Relaxed structures: amorphous Sr50Ta50 oxide

A learned potential made each cell by melting and quenching, and DFT then relaxed it at 0 K.

A cell of the glass, with its volume free (O63Sr18Ta18), relaxed in r2SCAN+rVV10:
99
Lattice="11.4892 0 0 0 11.4892 0 0 0 11.4892" pbc="T T T"
O 1.736 5.092 0.057
O 2.771 7.526 0.189
O 6.728 10.86 0.254
O 0.524 11.407 0.332
O 6.27 3.195 0.538
Ta 6.648 1.311 0.656
Sr 3.816 3.313 0.655
Sr 11.021 4.178 0.769
O 5.255 8.378 0.843
Sr 2.253 9.724 0.864
Ta 7.751 9.424 1.019
O 1.649 2.295 1.187
O 4.269 5.537 1.297
O 9.334 10.253 1.279
O 8.353 7.515 1.381
O 4.904 0.949 1.476
Ta 2.05 6.243 1.513
O 0.348 6.787 1.798
Sr 7.212 5.113 1.881
O 7.886 1.301 1.978
O 9.263 3.973 2.274
Sr 10.982 0.062 2.633
O 2.035 4.713 2.73
O 3.197 7.644 2.696
O 6.7 9.512 2.754
Ta 5.114 8.399 2.899
O 3.706 10.297 2.851
O 0.958 9.588 3.02
O 3.796 2.701 3.083
Ta 4.022 0.79 3.17
O 11.29 2.587 3.326
Ta 1.679 2.85 3.291
O 5.856 6.776 3.283
O 2.112 0.905 3.678
Sr 10.708 7.686 3.765
Sr 7.6 11.457 3.973
Ta 9.534 3.833 4.067
Ta 2.396 9.126 4.115
O 9.654 10.235 4.319
O 7.801 4.557 4.391
O 5.248 0.713 4.552
O 10.723 5.146 4.585
Sr 3.403 5.648 4.605
O 4.475 8.663 4.703
O 1.658 7.532 4.804
O 1.928 3.41 5.024
O 9.101 2.172 5.084
Sr 6.814 6.822 5.566
O 2.26 10.207 5.62
Sr 6.53 2.959 5.731
O 7.555 9.236 5.764
O 10.524 8.424 6.123
O 5.122 4.924 6.202
Ta 9.258 9.94 6.164
Sr 1.47 1.086 6.38
O 8.897 6.296 6.424
Sr 5.037 10.426 6.419
O 7.969 0.247 6.487
O 10.618 11.465 6.538
Sr 0.658 4.7 6.617
Ta 9.632 1.605 6.948
Sr 1.438 8.316 7.044
O 11.135 2.642 7.091
O 2.774 6.138 7.202
O 2.689 3.136 7.522
O 5.649 1.786 7.714
O 8.101 2.686 7.661
O 5.694 7.055 7.729
Ta 9.662 7.271 7.726
O 3.413 0.501 7.867
Ta 4.478 5.677 7.862
O 11.372 6.549 8.003
O 3.634 9.28 8.037
O 9.259 9.159 8.087
Ta 7.278 0.849 8.441
Ta 3.915 2.317 8.531
O 6.386 10.742 8.461
O 9.206 0.648 8.71
O 4.896 4.047 8.948
O 8.487 6.554 9.102
Ta 2.686 10.529 9.08
O 1.178 0.42 9.227
O 1.261 9.274 9.396
Sr 5.806 8.824 9.492
O 4.013 6.49 9.706
Sr 7.386 4.121 9.779
Sr 1.406 6.793 9.848
Sr 10.426 10.278 10.023
O 7.102 1.545 10.222
O 3.05 2.074 10.225
O 11.234 2.502 10.575
O 3.655 10.557 10.606
O 10.578 7.597 10.693
O 7.959 8.775 10.688
Ta 1.155 1.45 10.904
O 6.47 6.274 11.045
Ta 8.881 6.981 10.988
O 8.982 5.143 11.362
Ta 4.707 6.737 11.464

A cell of the glass, with its volume free (O63Sr18Ta18), relaxed in r2SCAN+rVV10:
99
Lattice="11.4414 0 0 0 11.4414 0 0 0 11.4414" pbc="T T T"
O 7.09 8.994 0.24
Ta 2.618 4.413 0.283
O 6.879 4.582 0.273
Ta 4.059 7.696 0.539
O 8.73 6.421 0.611
O 11.319 9.702 0.578
O 4.761 1.331 0.831
O 7.627 2.251 0.833
O 9.255 11.209 0.8
Ta 1.083 8.29 1.002
Sr 10.803 5.125 1.071
Sr 6.885 11.348 1.1
O 0.722 0.92 1.273
Ta 5.824 3.056 1.268
Sr 2.844 11.177 1.268
Sr 9.151 8.594 1.443
O 4.175 3.997 1.487
O 5.594 6.886 1.505
O 2.667 7.11 1.725
O 4.669 9.281 1.703
Ta 7.536 5.676 1.802
O 1.614 4.231 1.921
Ta 10.684 11.357 1.918
O 11.316 7.381 2.383
O 6.475 4.19 2.707
O 8.978 4.827 2.685
O 1.534 9.505 2.711
Ta 6.066 8.47 2.823
O 6.107 1.669 2.889
O 7.292 9.836 3.026
O 10.169 1.261 3.092
O 7.549 7.163 3.123
O 10.397 9.94 3.3
O 3.109 0.865 3.549
Sr 0.865 2.342 3.613
Sr 8.325 2.679 3.553
Sr 3.134 5.508 3.677
Ta 0.209 8.483 3.932
Ta 4.795 1.328 4.204
O 5.139 8.379 4.379
O 1.7 7.398 4.646
Sr 3.231 9.949 4.736
Sr 8.811 5.833 4.977
O 10.298 7.745 4.95
O 10.433 3.86 5.085
O 5.246 11.28 5.086
O 5.059 5.585 5.182
O 1.797 3.909 5.329
O 4.574 2.748 5.397
Sr 8.668 9.713 5.425
O 0.912 9.554 5.616
O 7.383 3.416 5.736
O 11.395 1.276 5.86
Ta 5.725 4.257 6.274
Ta 0.293 4.415 6.323
Sr 5.663 7.669 6.639
Ta 1.531 7.951 6.641
O 8.146 7.578 6.7
O 7.652 0.371 6.775
O 1.088 6.11 6.931
O 3.309 8.29 6.865
Ta 0.407 11.265 6.886
O 2.367 11.31 6.906
O 10.259 10.241 7.023
Sr 9.233 2.363 7.118
Sr 2.916 2.332 7.227
O 9.884 5.337 7.269
O 6.717 5.534 7.328
O 4.556 4.036 7.742
O 0.452 3.373 7.826
O 5.767 9.873 8.1
Ta 8.489 6.387 8.154
Ta 6.745 0.158 8.337
O 0.968 8.583 8.309
O 5.072 1.227 8.396
O 0.182 0.369 8.677
Sr 3.2 9.905 8.886
O 7.845 1.707 9.211
Sr 0.204 6.049 9.198
O 6.956 7.385 9.191
O 9.641 7.365 9.209
O 8.074 4.658 9.33
O 7.939 10.321 9.324
Sr 10.345 9.735 9.426
Sr 5.543 5.232 9.599
Ta 6.54 9.058 9.912
O 2.871 0.442 10.262
Ta 4.516 1.356 10.315
O 4.737 8.315 10.25
Sr 0.62 1.998 10.365
O 5.673 11.173 10.376
Ta 8.042 3.138 10.517
O 3.14 2.944 10.617
O 5.764 2.9 10.563
O 1.006 4.445 10.763
O 9.834 3.152 10.894
O 3.582 5.971 11.019
O 0.363 7.077 11.284
O 2.595 8.992 11.421

A cell of the glass, with its volume free (O63Sr18Ta18), relaxed in r2SCAN+rVV10:
99
Lattice="11.5956 0 0 0 11.5956 0 0 0 11.5956" pbc="T T T"
Sr 8.717 0.138 0.275
Ta 8.682 3.556 0.469
Sr 4.518 9.094 0.496
O 11.138 0.324 0.611
Ta 0.297 2.069 0.63
O 7.403 2.241 0.635
O 6.504 7.776 0.696
Sr 4.269 0.904 0.956
O 0.487 6.029 0.952
Ta 7.852 8.858 1.324
O 1.805 1.305 1.432
O 2.594 4.781 1.373
O 9.205 7.229 1.49
O 6.81 10.438 1.478
Ta 1.007 10.673 1.472
O 2.839 10.517 1.732
O 0.469 8.985 1.898
O 11.428 3.289 1.965
O 8.777 4.559 2.032
O 5.243 5.29 2.21
O 9.365 9.955 2.429
O 9.201 1.18 2.575
Ta 0.913 5.023 2.63
O 4.578 2.52 2.786
O 4.26 8.293 2.772
Ta 3.914 4.227 2.908
Sr 6.725 0.868 3.212
Ta 9.109 6.272 3.16
O 0.249 11.404 3.183
O 7.67 7.988 3.346
O 4.623 11.443 3.44
O 10.787 5.302 3.521
O 1.954 3.681 3.604
Ta 9.949 11.391 3.627
O 1.707 6.283 3.718
Sr 2.39 1.155 3.871
Ta 4.065 9.72 3.928
Sr 9.631 3.131 4.045
Sr 5.694 6.768 4.268
Sr 0.615 8.368 4.265
O 7.991 5.397 4.369
O 9.878 7.41 4.549
O 8.028 10.803 4.486
O 4.242 4.778 4.687
Ta 8.596 9.013 4.765
O 2.434 9.916 4.845
O 10.356 9.839 5.011
O 7.583 2.108 5.075
O 10.008 0.927 5.197
O 5.067 9 5.301
O 3.809 1.926 5.778
Sr 5.784 3.322 6.048
Sr 2.179 5.281 6.023
O 1.168 1.239 6.051
O 7.96 8.361 6.342
O 1.242 7.546 6.593
Ta 8.543 1.548 6.677
Sr 9.061 6.06 6.656
O 6.686 5.551 6.81
Sr 11.247 11.031 6.892
O 9.65 3.041 6.952
Ta 2.634 1.528 7.098
Sr 3.422 8.985 7.113
O 3.921 6.59 7.199
O 7.09 2.086 7.712
O 9.019 11.582 7.67
O 11.475 5.528 7.801
O 2.946 11.35 7.819
O 2.142 3.134 8.044
O 5.696 10.524 8.026
Ta 5.486 6.126 8.098
Ta 0.3 7.326 8.212
O 10.171 7.975 8.253
O 1.076 9.393 8.484
O 4.32 1.853 8.616
Sr 7.825 9.373 8.588
Sr 11.303 3.155 8.73
O 0.567 0.58 8.913
O 5.186 4.625 9.138
O 6.197 7.456 9.156
Ta 4.671 11.479 9.164
Ta 1.691 10.834 9.558
Sr 6.441 2.674 9.855
Ta 3.07 2.817 9.943
O 3.594 10.023 9.876
O 0.957 6.992 10.044
O 2.617 4.748 10.064
O 2.863 0.835 10.358
O 5.816 0.278 10.572
O 1.218 2.809 10.743
O 7.89 4.566 10.777
O 10.113 2.638 11.169
O 4.357 3.001 11.23
O 0.982 10.128 11.153
Ta 2.07 5.962 11.341
O 8.724 9.352 11.281
Sr 5.697 5.722 11.486
O 3.508 7.04 11.471
Sr 10.871 8.095 11.583

A cell of the glass, with its volume free (O63Sr18Ta18), relaxed in r2SCAN+rVV10:
99
Lattice="11.414 0 0 0 11.414 0 0 0 11.414" pbc="T T T"
Sr 10.578 1.377 0.08
O 11.18 5.572 0.112
Ta 9.555 6.526 0.159
Ta 3.703 8.198 0.483
O 7.558 1.181 0.688
O 7.476 9.744 1.07
O 10.799 10.561 1.165
O 1.306 1.506 1.281
O 4.156 5.518 1.271
O 9.35 3.191 1.351
O 3.934 0.726 1.816
O 8.694 6.139 1.829
Sr 1.642 5.473 1.862
O 2.31 7.704 1.894
O 7.055 3.77 2.171
O 4.532 8.705 2.236
Ta 7.847 2.018 2.427
Sr 6.165 6.811 2.501
O 1.888 10.177 2.511
Ta 2.24 0.637 2.589
Sr 4.617 3.216 2.686
Sr 5.805 10.649 2.723
Ta 9.281 4.469 2.857
Ta 10.351 10.623 2.915
O 8.851 0.317 2.95
O 11.083 4.723 3.175
O 6.371 1.509 3.462
Ta 2.874 8.841 3.521
O 9.749 9.027 3.723
O 9.069 2.721 3.843
O 0.194 0.215 3.888
O 2.561 1.913 3.941
O 2.601 5.162 4.035
O 5.481 5.075 4.234
O 8.599 5.208 4.44
O 3.798 10.289 4.429
O 4.061 7.514 4.612
O 1.464 8.386 4.645
Sr 0.249 2.548 4.731
O 7.14 9.921 4.665
O 7.288 7.296 4.948
Sr 0.289 6.354 4.958
Ta 3.959 5.687 5.195
Ta 8.531 8.721 5.325
Sr 7.729 0.775 5.461
Ta 7.205 5.362 5.823
Sr 3.649 0.94 5.97
O 10.099 7.752 6.007
O 7.036 3.504 6.16
Sr 5.323 8.974 6.166
O 9.279 10.425 6.214
O 3.605 3.993 6.277
Sr 0.302 9.697 6.309
O 0.335 4.434 6.372
O 5.53 6.044 6.642
O 1.819 2.344 6.656
O 2.455 6.191 6.751
O 5.709 11.393 6.943
O 10.693 1.372 7.219
Ta 1.946 4.207 7.303
O 8.268 5.592 7.33
O 7.834 8.701 7.27
O 1.857 11.23 7.271
Sr 8.992 3.11 7.838
O 8.001 0.641 7.921
Ta 0.921 1.215 8.038
Sr 5.278 4.015 8.001
Ta 8.731 10.274 8.167
Sr 10.059 7.094 8.261
O 4.179 7.999 8.257
O 4.337 1.721 8.454
O 1.265 8.203 8.465
O 10.408 9.589 8.481
Ta 6.019 0.921 8.587
Ta 2.671 7.034 8.592
O 0.637 5.588 8.752
O 1.401 3.045 8.889
O 3.16 4.956 8.901
O 6.882 2.577 9.026
Sr 6.434 7.358 9.209
O 7.373 9.63 9.494
O 0.887 0.611 9.844
O 10.354 3.367 9.971
Ta 0.516 4.337 10.118
O 5.571 5.244 10.092
O 8.493 5.891 10.233
O 9.185 11.217 10.208
O 5.803 0.113 10.305
Sr 0.519 9.645 10.477
O 2.863 6.832 10.607
Sr 3.321 0.952 10.837
Ta 3.953 4.808 10.953
O 10.02 8.153 10.986
Sr 7.25 3.721 11.09
O 3.077 9.738 11.123
Ta 7.543 10.83 11.051
O 2.008 4.114 11.295
O 4.572 3.116 11.408
O 5.431 7.807 11.367

A cell of the glass, with its volume free (O63Sr18Ta18), relaxed in r2SCAN+rVV10:
99
Lattice="11.5289 0 0 0 11.5289 0 0 0 11.5289" pbc="T T T"
O 10.056 3.919 0.062
O 10.802 7.154 0.058
Ta 10.723 8.955 0.19
O 3.63 2.268 0.327
O 10.838 11.136 0.427
O 8.722 1.439 0.479
O 1.078 4.821 0.556
Sr 8.595 6.04 0.63
O 3.82 7.318 0.682
O 5.818 0.754 0.851
Sr 5.999 3.174 0.885
O 3.667 10.498 0.962
O 0.187 2.031 1.201
O 6.222 6.486 1.356
O 0.851 9.134 1.502
Ta 10.145 0.997 1.554
Ta 11.312 3.924 1.566
O 7.477 10.074 1.789
Sr 5.318 8.919 1.976
O 9.946 8.895 2.019
Sr 2.809 5.622 2.245
O 7.615 4.544 2.384
O 10.198 5.132 2.661
O 9.861 2.667 2.773
O 4.906 4.354 2.881
Sr 2.413 11.24 2.868
O 1.096 3.887 3.091
O 9.605 0.038 3.169
Ta 6.021 5.804 3.174
Ta 0.131 8.6 3.24
Ta 8.392 9.445 3.234
O 7.553 7.751 3.33
O 1.105 7.055 3.517
O 4.636 6.983 3.653
O 0.436 1.109 3.836
O 3.224 1.826 3.782
O 4.5 10.126 3.828
Ta 8.785 4.271 3.877
O 1.173 9.713 4.292
Ta 1.665 2.554 4.42
O 10.12 8.711 4.474
Ta 10.108 1.511 4.594
O 6.936 5.039 4.719
O 8.388 2.543 4.772
Sr 5.511 2.622 4.808
O 7.497 10.085 4.8
O 9.375 5.424 5.212
Sr 0.203 5.514 5.22
Sr 3.081 8.221 5.156
O 11.064 3.019 5.265
O 2.424 4.248 5.313
Ta 5.361 10.357 5.477
Sr 8.159 7.525 5.729
O 5.982 0.493 6.033
O 10.039 0.465 6.126
O 1.845 1.942 6.243
O 5.806 8.708 6.37
O 3.72 10.365 6.374
O 1.134 7.526 6.582
Sr 11.388 9.742 6.576
O 4.486 2.817 6.956
Ta 2.824 3.574 7.143
Sr 7.98 11.215 7.316
O 3.678 7.656 7.505
O 0.937 4.964 7.6
Sr 11.337 2.243 7.668
O 9.338 8.976 7.731
O 7.219 7.141 7.844
Ta 2.089 6.544 7.923
Sr 3.342 0.52 8.005
O 3.417 5.11 8.103
Ta 5.452 7.99 8.296
O 0.62 11.429 8.273
Sr 7.366 4.84 8.465
O 2.154 2.643 8.663
O 9.587 3.609 8.743
O 6.832 9.437 8.836
O 5.374 6.242 9.123
Ta 8.386 8.148 9.172
O 8.282 1.103 9.298
O 9.17 6.462 9.403
O 1.622 6.92 9.634
O 4.921 0.193 9.825
Sr 11.169 5.372 9.867
O 4.666 8.45 9.997
Ta 0.427 0.014 10.118
O 10.932 1.62 10.092
Ta 9.03 2.574 10.212
O 0.304 9.571 10.235
Sr 2.779 3.977 10.519
O 2.193 0.176 10.572
O 7.53 3.663 10.568
O 7.079 7.442 10.711
O 9.122 9.249 10.676
Sr 7.266 11.021 10.918
Sr 2.534 8.889 11.012
Ta 5.265 6.71 11.081
O 4.782 4.914 11.262
Ta 4.197 0.529 11.501

A cell of the glass, with its volume free (O63Sr18Ta18), relaxed in r2SCAN+rVV10:
99
Lattice="11.6922 0 0 0 11.6922 0 0 0 11.6922" pbc="T T T"
O 2.754 1.883 0.052
O 10.004 6.098 0.129
O 4.995 7.869 0.174
Sr 7.821 11.361 0.24
O 5.089 3.82 0.33
O 5.801 1.411 0.592
O 1.813 4.17 0.606
Sr 1.95 9.868 0.722
O 10.016 0.169 0.883
Ta 6.769 3.107 0.913
Sr 9.965 3.818 1.015
O 7.577 7.79 1.386
O 0.918 0.637 1.529
Sr 0.679 6.196 1.473
Ta 5.794 8.577 1.648
Ta 1.535 2.465 1.701
O 6.202 10.381 1.687
O 8.207 2.115 2.004
O 6.963 4.31 2.397
O 3.253 6.171 2.391
O 3.713 9.313 2.379
O 0.24 9.625 2.44
Sr 4.512 0.322 2.457
O 0.139 3.259 2.747
O 3.003 2.324 2.763
O 10.426 6.838 2.903
Sr 10.753 0.004 3.173
Sr 4.466 4.266 3.346
O 5.483 7.661 3.257
Ta 3.311 7.751 3.409
O 5.909 2.191 3.538
Sr 7.773 6.437 3.627
Ta 11.115 8.412 3.592
O 1.389 7.64 3.723
O 9.565 9.558 3.687
Ta 7.79 2.799 3.795
O 8.801 4.277 4.295
O 9.224 1.592 4.4
O 4.69 11.681 4.827
O 5.845 5.502 4.973
Sr 11.018 3.611 5.198
O 3.682 7.871 5.213
O 3.958 2.922 5.282
O 7.938 8.048 5.404
Ta 5.218 1.629 5.5
O 10.997 8.483 5.53
O 7.681 10.845 5.616
O 7.18 2.162 5.666
Sr 5.617 9.427 5.666
Ta 9.153 9.447 5.731
O 10.12 11.287 5.862
Ta 8.667 0.772 6.187
Sr 1.538 7.3 6.339
Ta 5.148 5.907 6.648
O 0.773 2.366 6.661
O 3.331 5.48 6.689
O 0.17 5.304 6.906
O 9.795 2.073 7.182
O 4.846 1.463 7.34
O 5.724 7.594 7.279
Sr 2.929 3.259 7.398
O 9.129 9.112 7.561
O 6.221 4.853 7.732
O 7.583 0.696 7.824
Sr 8.05 6.957 7.773
O 5.04 10.534 7.829
O 0.213 11.555 7.849
Ta 11.536 1.617 8.106
O 1.598 8.91 8.105
O 9.516 5.255 8.573
Sr 2.527 11.103 8.553
Ta 5.908 0.234 8.75
Sr 7.934 3.301 8.72
Ta 11.359 5.392 8.678
Sr 10.891 9.639 9.02
O 0.036 7.2 9.149
O 1.531 1.749 9.261
O 11.479 3.466 9.254
O 3.529 6.905 9.296
Sr 5.377 8.647 9.524
O 6.054 2.129 9.69
Ta 2.067 7.925 9.697
O 10.376 0.991 9.841
O 4.224 0.466 9.949
O 3.449 3.503 9.883
O 1.407 5.149 9.853
O 6.668 10.783 9.993
O 7.598 7.225 10.161
O 3.057 9.43 10.241
Ta 1.504 3.345 10.435
O 0.582 10.822 10.735
Ta 4.481 2.123 10.828
O 9.522 9.099 11.172
O 7.988 3.533 11.319
Ta 11.349 0.584 11.4
Sr 3.729 5.751 11.462
Ta 8.762 7.49 11.551
O 1.655 7.569 11.563
O 0.099 2.513 11.66
